Relaxed structures from a DFT study of these cases:
- bulk tetragonal (P4mm) BaTiO3; stress-free
- bulk cubic perovskite SrIrO3; stress-free
- a shorted capacitor of tetragonal (P4mm) BaTiO3 (001) between IrO2-ended SrIrO3(001) electrodes; 17 cation planes thick, ending in BaO, cubic perovskite SrIrO3 strained to fit the film, abrupt single-domain model

They can include metastable forms, forms that only their symmetry keeps from distorting, and reference structures, such as a clean host or a free molecule. Many lattices were held, and may come from another functional. Learned potentials proposed many of the starting structures, and made any amorphous part.

A periodic stack of film and electrode (9 Ba, 4 Ir, 36 O, 3 Sr and 8 Ti atoms), relaxed in r2SCAN+rVV10 with its third lattice vector free:
60
Lattice="3.9652 0 0 0 3.9652 0 0 0 48.0328" pbc="T T T"
Ba 0 0 0.042
O 1.983 1.983 0.05
O 1.983 0 2.027
O 0 1.983 2.027
Ti 1.983 1.983 2.097
O 1.983 1.983 4.002
Ba 0 0 4.061
O 1.983 0 6.041
O 0 1.983 6.041
Ti 1.983 1.983 6.113
O 1.983 1.983 8.018
Ba 0 0 8.074
O 1.983 0 10.056
O 0 1.983 10.056
Ti 1.983 1.983 10.13
O 1.983 1.983 12.034
Ba 0 0 12.088
O 1.983 0 14.071
O 0 1.983 14.071
Ti 1.983 1.983 14.145
O 1.983 1.983 16.048
Ba 0 0 16.102
O 1.983 0 18.084
O 0 1.983 18.084
Ti 1.983 1.983 18.157
Ba 0 0 20.115
O 1.983 1.983 20.061
O 1.983 0 22.096
O 0 1.983 22.096
Ti 1.983 1.983 22.169
Ba 0 0 24.128
O 1.983 1.983 24.073
O 1.983 0 26.106
O 0 1.983 26.106
Ti 1.983 1.983 26.179
Ba 0 0 28.145
O 1.983 1.983 28.085
O 1.983 0 30.116
O 0 1.983 30.116
Ti 1.983 1.983 30.168
O 1.983 1.983 32.062
Ba 0 0 32.201
Ir 1.983 1.983 34.086
O 1.983 0 34.314
O 0 1.983 34.314
Sr 0 0 36.113
O 1.983 1.983 36.115
Ir 1.983 1.983 38.088
O 1.983 0 38.156
O 0 1.983 38.156
Sr 0 0 40.086
O 1.983 1.983 40.078
O 1.983 0 41.989
O 0 1.983 41.989
Ir 1.983 1.983 42.081
O 1.983 1.983 44.044
Sr 0 0 44.08
O 1.983 0 45.885
O 0 1.983 45.885
Ir 1.983 1.983 46.09
